Relaxed surfaces of AlGa3Ir4 (Im-3m)

Miller indices refer to the conventional cell with roughly a = 6.0 Å. A slab's termination, or an adsorbate's site, needn't be the most stable one. Unless it was free, the lattice is the bulk crystal's, which may come from another functional.

A (110) slab (3 Al, 9 Ga and 12 Ir atoms), relaxed in r2SCAN with the first 8 atoms held:
24
Lattice="5.2262 0 0 -1.7421 4.9273 0 0 0 24.988" pbc="T T F"
Ga 0 0 11.427
Ir 2.613 0 11.427
Ir -0.871 2.464 11.427
Al 1.742 2.464 11.427
Ir 0.871 1.232 13.561
Ga 3.484 1.232 13.561
Ga 0 3.696 13.561
Ir 2.613 3.696 13.561
Ga 1.742 2.464 6.865
Al 0 0 7.073
Ir 2.613 0 7.272
Ir -0.871 2.464 7.272
Ga 3.473 1.24 9.257
Ga 0.011 3.688 9.257
Ir 0.872 1.233 9.37
Ir 2.612 3.694 9.37
Ir 2.613 0 15.617
Ir -0.871 2.464 15.617
Al 0 0 15.732
Ga 1.742 2.464 15.739
Ir 0.861 1.218 17.716
Ir 2.623 3.709 17.716
Ga 3.486 1.23 18.042
Ga -0.002 3.697 18.042

A (211) slab (5 Al, 15 Ga and 20 Ir atoms), relaxed in r2SCAN with the first 12 atoms held:
40
Lattice="5.2262 0 0 0 8.5344 0 0 0 26.6383" pbc="T T F"
Ir 0.871 0 12.087
Al 3.484 0 12.087
Ir 0.871 4.267 12.087
Ga 3.484 4.267 12.087
Ga 1.742 2.134 13.319
Ir 4.355 2.134 13.319
Ga 1.742 6.401 13.319
Ir 4.355 6.401 13.319
Ga 0 0 14.551
Ir 2.613 0 14.551
Al 0 4.267 14.551
Ir 2.613 4.267 14.551
Al 5.183 0 7.313
Ir 2.639 0 7.475
Ga 3.461 2.282 8.151
Ga 3.461 6.252 8.151
Ir 0.836 2.073 8.514
Ir 0.836 6.461 8.514
Al 1.736 4.267 9.371
Ir 4.303 4.267 9.58
Ga 1.714 0 9.71
Ir 4.309 0 9.766
Ga 5.195 2.164 10.833
Ga 5.195 6.371 10.833
Ir 2.611 2.169 10.908
Ir 2.611 6.366 10.908
Ir 0.878 2.171 15.731
Ir 0.878 6.363 15.731
Ga 3.508 2.17 15.805
Ga 3.508 6.364 15.805
Al 1.774 0 16.935
Ir 4.398 0 16.878
Ir 4.425 4.267 17.037
Ga 1.749 4.267 17.398
Ir 2.655 2.054 18.126
Ir 2.655 6.481 18.126
Ga 0.024 2.245 18.441
Ga 0.024 6.289 18.441
Ir 0.846 0 19.158
Ga 3.494 0 19.418

A (321) slab (7 Al, 21 Ga and 28 Ir atoms), relaxed in r2SCAN with the first 24 atoms held:
56
Lattice="5.2262 0 0 -1.7421 13.0365 0 0 0 26.4164" pbc="T T F"
Ir 0.871 0.466 11.192
Ga 3.484 0.466 11.192
Ga 0 6.984 11.192
Ir 2.613 6.984 11.192
Ir 0.871 4.656 11.999
Ga 3.484 4.656 11.999
Al 0 11.174 11.999
Ir 2.613 11.174 11.999
Ga 1.742 2.328 12.805
Ir 4.355 2.328 12.805
Ir 0.871 8.846 12.805
Ga 3.484 8.846 12.805
Ga 0 0 13.611
Ir 2.613 0 13.611
Ir -0.871 6.518 13.611
Al 1.742 6.518 13.611
Ga 0 4.19 14.418
Ir 2.613 4.19 14.418
Ir -0.871 10.709 14.418
Ga 1.742 10.709 14.418
Ir 0.871 1.862 15.224
Al 3.484 1.862 15.224
Ga 0 8.381 15.224
Ir 2.613 8.381 15.224
Al 1.746 12.003 7.329
Ir -0.815 11.989 7.467
Ga -0.025 9.586 7.7
Ir 2.587 9.72 8.11
Ga 1.722 1.093 8.579
Al 3.476 7.398 8.658
Ir 4.322 0.84 8.879
Ir 0.846 7.467 8.878
Ga 1.736 5.066 9.324
Ga 3.447 11.594 9.641
Ir 4.339 5.195 9.679
Ir 0.832 11.604 9.717
Al -0.001 2.852 10.138
Ir 2.584 2.808 10.347
Ga 1.703 9.288 10.383
Ir -0.896 9.306 10.466
Ir 2.635 12.581 15.947
Ga 0.029 12.607 16.029
Ir 0.921 6.045 16.053
Ga 3.494 5.97 16.395
Ir 4.367 3.622 16.742
Ir 0.9 10.286 16.707
Al 3.522 10.296 16.784
Ga 1.744 3.755 17.037
Ir 2.644 1.385 17.533
Ir -0.836 8.027 17.539
Ga 1.761 7.797 17.809
Ga 0.007 1.509 17.905
Ir -0.852 12.185 18.293
Ga 1.773 12.277 18.655
Ir 2.553 9.902 18.943
Ga -0.051 9.891 19.157
